Relaxed structures: Fm-3m Co2FeAl(100) on P63mc BeO(10-10)

3 cells of Co2FeAl(100) on 4 of BeO(10-10), with [001] along [1-210]; the film is strained by +3.1% and −4.7% in the plane and +0.9% along its normal. The learned potential PET-MAD placed the film on the substrate, for up to three pairs of terminations. DFT then relaxed up to 6 Å on each side of the interface, with the rest of the substrate held and the rest of the film rigid, and the same atoms of each slab alone.

The interface (15 Al, 56 Be, 30 Co, 15 Fe and 56 O atoms), relaxed in r2SCAN+rVV10:
172
Lattice="-5.3774 0 0 -2.6887 -8.7324 0 0 0 43.2" pbc="T T F"
O -5.379 -5.989 6.864
O -2.69 -5.989 6.864
O -5.379 -1.623 6.864
O -2.69 -1.623 6.864
Be -5.379 -4.506 7.087
Be -2.69 -4.506 7.087
Be -5.379 -0.14 7.087
Be -2.69 -0.14 7.087
Be -6.723 -6.535 7.498
Be -4.034 -6.535 7.498
Be -4.034 -2.169 7.498
Be -1.345 -2.169 7.498
O -6.724 -8.194 7.564
O -4.035 -8.194 7.564
O -4.035 -3.828 7.564
O -1.346 -3.828 7.564
O -6.723 -6.01 9.156
O -4.034 -6.01 9.156
Be -6.722 -4.381 9.187
Be -4.033 -4.381 9.187
O -4.034 -1.644 9.156
O -1.345 -1.644 9.156
Be -4.033 -0.015 9.187
Be -1.344 -0.015 9.187
O -5.377 -8.195 9.915
O -2.689 -8.195 9.915
Be -5.378 -6.539 9.908
Be -2.689 -6.539 9.908
O -5.377 -3.829 9.915
O -2.689 -3.829 9.915
Be -5.378 -2.173 9.908
Be -2.689 -2.173 9.908
O -5.377 -6.017 11.47
O -2.689 -6.017 11.47
Be -5.377 -4.366 11.47
Be -2.689 -4.366 11.47
O -5.377 -1.65 11.47
O -2.689 -1.65 11.47
Be -2.689 0 11.47
Be 0 0 11.47
O -6.722 -8.2 12.246
O -4.033 -8.2 12.246
Be -6.722 -6.55 12.246
Be -4.033 -6.55 12.246
O -4.033 -3.833 12.246
O -1.344 -3.833 12.246
Be -4.033 -2.183 12.246
Be -1.344 -2.183 12.246
O -6.722 -6.017 13.798
O -4.033 -6.017 13.798
Be -4.033 -4.366 13.798
Be -1.344 -4.366 13.798
O -4.033 -1.65 13.798
O -1.344 -1.65 13.798
Be -4.033 0 13.798
Be -1.344 0 13.798
O -5.377 -8.2 14.574
O -2.689 -8.2 14.574
Be -5.377 -6.55 14.574
Be -2.689 -6.55 14.574
O -5.377 -3.833 14.574
O -2.689 -3.833 14.574
Be -5.377 -2.183 14.574
Be -2.689 -2.183 14.574
O -5.377 -6.017 16.126
O -2.689 -6.017 16.126
Be -5.377 -4.366 16.126
Be -2.689 -4.366 16.126
O -5.377 -1.65 16.126
O -2.689 -1.65 16.126
Be -2.689 0 16.126
Be 0 0 16.126
O -6.722 -8.2 16.903
O -4.033 -8.2 16.903
Be -6.722 -6.55 16.903
Be -4.033 -6.55 16.903
O -4.033 -3.833 16.903
O -1.344 -3.833 16.903
Be -4.033 -2.183 16.903
Be -1.344 -2.183 16.903
O -6.723 -6.017 18.449
O -4.032 -6.017 18.449
Be -6.722 -8.729 18.472
Be -4.033 -8.73 18.471
Be -4.033 -4.358 18.452
Be -1.345 -4.358 18.452
O -4.033 -1.645 18.462
O -1.344 -1.646 18.462
O -5.377 -8.202 19.243
O -2.689 -8.202 19.244
Be -5.378 -6.565 19.197
Be -2.689 -6.564 19.2
O -5.378 -3.824 19.21
O -2.689 -3.825 19.212
Be -5.377 -2.181 19.223
Be -2.688 -2.182 19.223
O -5.378 -5.998 20.754
O -2.689 -5.998 20.762
Be -5.378 -4.366 20.782
Be -2.688 -4.366 20.787
O -5.376 -1.642 20.818
O -2.687 -1.644 20.818
Be -5.378 -8.714 20.872
Be -2.689 -8.712 20.874
Be -6.718 -6.567 21.41
Be -4.037 -6.567 21.408
O -6.721 -8.12 21.546
O -4.036 -8.119 21.546
O -4.035 -3.845 21.477
O -1.343 -3.846 21.478
Be -4.032 -2.284 21.485
Be -1.342 -2.284 21.488
Co -4.075 -4.092 23.503
Co -1.318 -4.104 23.505
Co -6.717 -7.584 23.594
Co -4.054 -7.587 23.593
Co -4.035 -1.357 23.726
Co -1.376 -1.358 23.726
Fe -5.388 -5.81 24.916
Al -2.699 -5.808 24.901
Al -5.389 -2.874 25.147
Fe -2.699 -2.888 25.123
Al -5.389 -8.711 25.266
Fe -2.7 -8.699 25.251
Co -6.743 -7.201 26.513
Co -4.035 -7.201 26.513
Co -4.04 -4.39 26.461
Co -1.359 -4.39 26.461
Co -4.047 -1.458 26.591
Co -1.352 -1.457 26.592
Fe -2.7 -5.787 27.944
Fe -5.389 -8.693 27.977
Al -2.7 -8.693 27.977
Al -5.388 -5.788 27.954
Fe -5.388 -2.93 27.958
Al -2.7 -2.934 27.958
Co -6.733 -7.259 29.385
Co -4.044 -7.259 29.385
Co -4.044 -4.348 29.385
Co -1.355 -4.348 29.385
Co -4.044 -1.437 29.385
Co -1.355 -1.437 29.385
Al -5.388 -8.714 30.808
Fe -2.7 -8.714 30.808
Fe -5.388 -5.804 30.808
Al -2.7 -5.804 30.808
Al -5.388 -2.893 30.808
Fe -2.7 -2.893 30.808
Co -6.733 -7.259 32.231
Co -4.044 -7.259 32.231
Co -4.044 -4.348 32.231
Co -1.355 -4.348 32.231
Co -4.044 -1.437 32.231
Co -1.355 -1.437 32.231
Fe -5.388 -8.714 33.654
Al -2.7 -8.714 33.654
Al -5.388 -5.804 33.654
Fe -2.7 -5.804 33.654
Fe -5.388 -2.893 33.654
Al -2.7 -2.893 33.654
Co -6.733 -7.259 35.077
Co -4.044 -7.259 35.077
Co -4.044 -4.348 35.077
Co -1.355 -4.348 35.077
Co -4.044 -1.437 35.077
Co -1.355 -1.437 35.077
Al -5.388 -8.714 36.5
Fe -2.7 -8.714 36.5
Fe -5.388 -5.804 36.5
Al -2.7 -5.804 36.5
Al -5.388 -2.893 36.5
Fe -2.7 -2.893 36.5

The strained slab of Fm-3m Co2FeAl(100) alone (15 Al, 30 Co and 15 Fe atoms), relaxed in r2SCAN+rVV10:
60
Lattice="-5.3774 0 0 -2.6887 -8.7324 0 0 0 25.92" pbc="T T F"
Co -6.736 -7.378 6.442
Co -4.048 -7.378 6.439
Co -6.736 -4.467 6.439
Co -4.048 -4.467 6.442
Co -4.048 -1.556 6.439
Co -1.359 -1.556 6.442
Fe -5.392 -5.922 8.009
Al -2.703 -5.922 7.964
Al -5.392 -3.011 7.964
Fe -2.703 -3.011 8.009
Fe -5.392 -0.101 8.009
Al -2.703 -0.101 7.964
Co -6.737 -7.378 9.4
Co -4.047 -7.378 9.397
Co -6.736 -4.467 9.397
Co -4.048 -4.467 9.4
Co -4.047 -1.556 9.397
Co -1.359 -1.556 9.4
Al -5.392 -5.922 10.84
Fe -2.703 -5.922 10.83
Fe -5.392 -3.011 10.83
Al -2.703 -3.011 10.84
Al -5.392 -0.101 10.84
Fe -2.703 -0.101 10.83
Co -6.736 -7.378 12.248
Co -4.048 -7.378 12.248
Co -6.736 -4.467 12.248
Co -4.048 -4.467 12.248
Co -4.048 -1.556 12.248
Co -1.359 -1.556 12.248
Fe -5.392 -5.922 13.671
Al -2.703 -5.922 13.671
Al -5.392 -3.011 13.671
Fe -2.703 -3.011 13.671
Fe -5.392 -0.101 13.671
Al -2.703 -0.101 13.671
Co -6.736 -7.378 15.095
Co -4.048 -7.378 15.095
Co -6.736 -4.467 15.095
Co -4.048 -4.467 15.095
Co -4.048 -1.556 15.095
Co -1.359 -1.556 15.095
Al -5.392 -5.922 16.518
Fe -2.703 -5.922 16.518
Fe -5.392 -3.011 16.518
Al -2.703 -3.011 16.518
Al -5.392 -0.101 16.518
Fe -2.703 -0.101 16.518
Co -6.736 -7.378 17.941
Co -4.048 -7.378 17.941
Co -6.736 -4.467 17.941
Co -4.048 -4.467 17.941
Co -4.048 -1.556 17.941
Co -1.359 -1.556 17.941
Fe -5.392 -5.922 19.364
Al -2.703 -5.922 19.364
Al -5.392 -3.011 19.364
Fe -2.703 -3.011 19.364
Fe -5.392 -0.101 19.364
Al -2.703 -0.101 19.364

The interface (15 Al, 56 Be, 30 Co, 15 Fe and 56 O atoms), relaxed in r2SCAN+rVV10:
172
Lattice="-5.3774 0 0 -2.6887 -8.7324 0 0 0 43.2" pbc="T T F"
O -5.379 -5.989 6.801
O -2.69 -5.989 6.801
O -5.379 -1.623 6.801
O -2.69 -1.623 6.801
Be -5.379 -4.506 7.024
Be -2.69 -4.506 7.024
Be -5.379 -0.14 7.024
Be -2.69 -0.14 7.024
Be -6.723 -6.535 7.435
Be -4.034 -6.535 7.435
Be -4.034 -2.169 7.435
Be -1.345 -2.169 7.435
O -6.724 -8.194 7.501
O -4.035 -8.194 7.501
O -4.035 -3.828 7.501
O -1.346 -3.828 7.501
O -6.723 -6.01 9.093
O -4.034 -6.01 9.093
Be -6.722 -4.381 9.124
Be -4.033 -4.381 9.124
O -4.034 -1.644 9.093
O -1.345 -1.644 9.093
Be -4.033 -0.015 9.124
Be -1.344 -0.015 9.124
Be -5.378 -6.539 9.845
Be -2.689 -6.539 9.845
Be -5.378 -2.173 9.845
Be -2.689 -2.173 9.845
O -5.377 -8.195 9.852
O -2.689 -8.195 9.852
O -5.377 -3.829 9.852
O -2.689 -3.829 9.852
O -5.377 -6.017 11.406
O -2.689 -6.017 11.406
Be -5.377 -4.366 11.406
Be -2.689 -4.366 11.406
O -5.377 -1.65 11.406
O -2.689 -1.65 11.406
Be -2.689 0 11.406
Be 0 0 11.406
O -6.722 -8.2 12.182
O -4.033 -8.2 12.182
Be -6.722 -6.55 12.182
Be -4.033 -6.55 12.182
O -4.033 -3.833 12.182
O -1.344 -3.833 12.182
Be -4.033 -2.183 12.182
Be -1.344 -2.183 12.182
O -6.722 -6.017 13.735
O -4.033 -6.017 13.735
Be -4.033 -4.366 13.735
Be -1.344 -4.366 13.735
O -4.033 -1.65 13.735
O -1.344 -1.65 13.735
Be -4.033 0 13.735
Be -1.344 0 13.735
O -5.377 -8.2 14.511
O -2.689 -8.2 14.511
Be -5.377 -6.55 14.511
Be -2.689 -6.55 14.511
O -5.377 -3.833 14.511
O -2.689 -3.833 14.511
Be -5.377 -2.183 14.511
Be -2.689 -2.183 14.511
O -5.377 -6.017 16.063
O -2.689 -6.017 16.063
Be -5.377 -4.366 16.063
Be -2.689 -4.366 16.063
O -5.377 -1.65 16.063
O -2.689 -1.65 16.063
Be -2.689 0 16.063
Be 0 0 16.063
O -6.722 -8.2 16.839
O -4.033 -8.2 16.839
Be -6.722 -6.55 16.839
Be -4.033 -6.55 16.839
O -4.033 -3.833 16.839
O -1.344 -3.833 16.839
Be -4.033 -2.183 16.839
Be -1.344 -2.183 16.839
Be -6.722 -8.723 18.394
Be -4.033 -8.725 18.388
O -6.722 -6.016 18.399
O -4.033 -6.012 18.389
Be -6.722 -4.37 18.41
Be -4.033 -4.368 18.404
O -4.033 -1.651 18.382
O -1.344 -1.652 18.38
Be -5.379 -2.2 19.125
Be -2.687 -2.2 19.125
O -5.37 -8.194 19.159
O -2.696 -8.194 19.159
Be -5.368 -6.545 19.168
Be -2.698 -6.545 19.168
O -5.372 -3.837 19.186
O -2.695 -3.837 19.186
Be -5.38 -8.725 20.728
Be -2.686 -8.725 20.728
O -5.366 -6.019 20.738
O -2.701 -6.019 20.738
O -5.382 -1.633 20.678
O -2.684 -1.633 20.678
Be -5.385 -4.366 20.809
Be -2.681 -4.366 20.809
Be -4.033 -2.165 21.32
Be -1.344 -2.217 21.335
O -6.722 -8.234 21.434
Be -6.722 -6.645 21.407
O -4.033 -8.261 21.527
Be -4.033 -6.607 21.538
O -1.344 -3.759 21.473
O -4.033 -3.73 21.548
Al -1.346 -0.115 23.435
Al -4.033 -3.439 23.516
Fe -1.345 -3.337 23.644
Fe -4.034 -0.176 23.584
Al -6.723 -6.1 23.808
Fe -4.035 -6.136 23.9
Co -5.376 -1.749 24.774
Co -2.692 -1.749 24.774
Co -5.38 -7.637 25.062
Co -2.689 -7.637 25.06
Co -5.38 -4.626 25.091
Co -2.688 -4.627 25.093
Al -4.034 -0.384 26.449
Fe -6.723 -6.137 26.534
Al -4.035 -6.136 26.541
Fe -4.035 -3.165 26.474
Al -1.346 -3.129 26.452
Fe -1.345 -0.352 26.465
Co -5.382 -7.617 27.89
Co -2.687 -7.617 27.89
Co -5.384 -4.643 27.888
Co -2.686 -4.643 27.888
Co -5.378 -1.759 27.904
Co -2.69 -1.76 27.904
Al -6.723 -6.129 29.333
Fe -4.035 -6.129 29.333
Al -4.035 -3.218 29.333
Fe -1.346 -3.218 29.333
Fe -4.035 -0.307 29.333
Al -1.346 -0.307 29.333
Co -5.379 -7.585 30.756
Co -2.69 -7.585 30.756
Co -5.379 -4.674 30.756
Co -2.69 -4.674 30.756
Co -5.379 -1.763 30.756
Co -2.69 -1.763 30.756
Fe -6.723 -6.129 32.18
Al -4.035 -6.129 32.18
Fe -4.035 -3.218 32.18
Al -1.346 -3.218 32.18
Al -4.035 -0.307 32.18
Fe -1.346 -0.307 32.18
Co -5.379 -7.585 33.603
Co -2.69 -7.585 33.603
Co -5.379 -4.674 33.603
Co -2.69 -4.674 33.603
Co -5.379 -1.763 33.603
Co -2.69 -1.763 33.603
Al -6.723 -6.129 35.026
Fe -4.035 -6.129 35.026
Al -4.035 -3.218 35.026
Fe -1.346 -3.218 35.026
Fe -4.035 -0.307 35.026
Al -1.346 -0.307 35.026
Co -5.379 -7.585 36.449
Co -2.69 -7.585 36.449
Co -5.379 -4.674 36.449
Co -2.69 -4.674 36.449
Co -5.379 -1.763 36.449
Co -2.69 -1.763 36.449

The strained slab of Fm-3m Co2FeAl(100) alone (15 Al, 30 Co and 15 Fe atoms), relaxed in r2SCAN+rVV10:
60
Lattice="-5.3774 0 0 -2.6887 -8.7324 0 0 0 25.92" pbc="T T F"
Al -6.728 -6.22 6.509
Al -4.039 -3.309 6.509
Al -1.35 -0.398 6.509
Fe -4.039 -6.22 6.623
Fe -1.351 -3.309 6.623
Fe -4.039 -0.398 6.623
Co -5.384 -7.675 7.912
Co -2.695 -7.675 7.908
Co -5.384 -4.764 7.908
Co -2.695 -4.764 7.912
Co -5.384 -1.854 7.912
Co -2.695 -1.853 7.908
Fe -6.728 -6.22 9.408
Al -4.039 -6.22 9.402
Fe -4.039 -3.309 9.408
Al -1.351 -3.309 9.402
Al -4.039 -0.398 9.402
Fe -1.351 -0.398 9.408
Co -5.384 -7.675 10.812
Co -2.695 -7.675 10.811
Co -5.384 -4.764 10.811
Co -2.695 -4.764 10.812
Co -5.384 -1.853 10.812
Co -2.695 -1.853 10.811
Al -6.728 -6.22 12.248
Fe -4.039 -6.22 12.248
Al -4.039 -3.309 12.248
Fe -1.351 -3.309 12.248
Fe -4.039 -0.398 12.248
Al -1.351 -0.398 12.248
Co -5.384 -7.675 13.671
Co -2.695 -7.675 13.671
Co -5.384 -4.764 13.671
Co -2.695 -4.764 13.671
Co -5.384 -1.853 13.671
Co -2.695 -1.853 13.671
Fe -6.728 -6.22 15.095
Al -4.039 -6.22 15.095
Fe -4.039 -3.309 15.095
Al -1.351 -3.309 15.095
Al -4.039 -0.398 15.095
Fe -1.351 -0.398 15.095
Co -5.384 -7.675 16.518
Co -2.695 -7.675 16.518
Co -5.384 -4.764 16.518
Co -2.695 -4.764 16.518
Co -5.384 -1.853 16.518
Co -2.695 -1.853 16.518
Al -6.728 -6.22 17.941
Fe -4.039 -6.22 17.941
Al -4.039 -3.309 17.941
Fe -1.351 -3.309 17.941
Fe -4.039 -0.398 17.941
Al -1.351 -0.398 17.941
Co -5.384 -7.675 19.364
Co -2.695 -7.675 19.364
Co -5.384 -4.764 19.364
Co -2.695 -4.764 19.364
Co -5.384 -1.853 19.364
Co -2.695 -1.853 19.364
